Relaxed structures from a DFT study of gaseous B(NHMe)3; name: tris(methylamino)borane

They can include metastable forms and fragments. An ion may have rearranged or come apart. Learned potentials proposed many of the starting structures.

The neutral form of B(NHMe)3 (1 B, 3 C, 12 H and 3 N atoms, singlet), relaxed in ωB97X-D3(BJ):
19
pbc="F F F"
B 0.004 0.001 0.011
C -1.596 1.966 0.299
N -0.309 1.398 -0.039
H -1.791 1.997 1.389
H -2.409 1.387 -0.17
H -1.678 2.997 -0.079
H 0.434 2.065 -0.143
C 2.362 0.398 -0.874
N 1.299 -0.458 -0.392
H 3.142 -0.195 -1.375
H 1.975 1.112 -1.62
H 2.854 0.983 -0.072
H 1.579 -1.397 -0.173
C -0.799 -2.374 0.477
N -0.99 -0.94 0.432
H -0.321 -2.729 -0.451
H -1.767 -2.893 0.557
H -0.172 -2.708 1.328
H -1.818 -0.609 0.894

The cation of B(NHMe)3 (1 B, 3 C, 12 H and 3 N atoms, charge +1, doublet), relaxed in ωB97X-D3(BJ):
19
pbc="F F F"
B 0.048 0.06 -0.069
C -0.381 1.416 2.107
N 0.359 1.013 0.918
H 0.147 1.108 3.024
H -1.376 0.951 2.14
H -0.516 2.508 2.131
H 1.27 1.445 0.861
C 2.32 0.003 -1.153
N 0.927 -0.418 -1.055
H 2.41 1.037 -1.528
H 2.801 -0.058 -0.165
H 2.867 -0.659 -1.837
H 0.592 -0.944 -1.845
C -1.895 -1.542 -0.851
N -1.348 -0.468 -0.075
H -2.445 -2.229 -0.183
H -1.113 -2.088 -1.388
H -2.641 -1.132 -1.56
H -2.026 -0.003 0.526
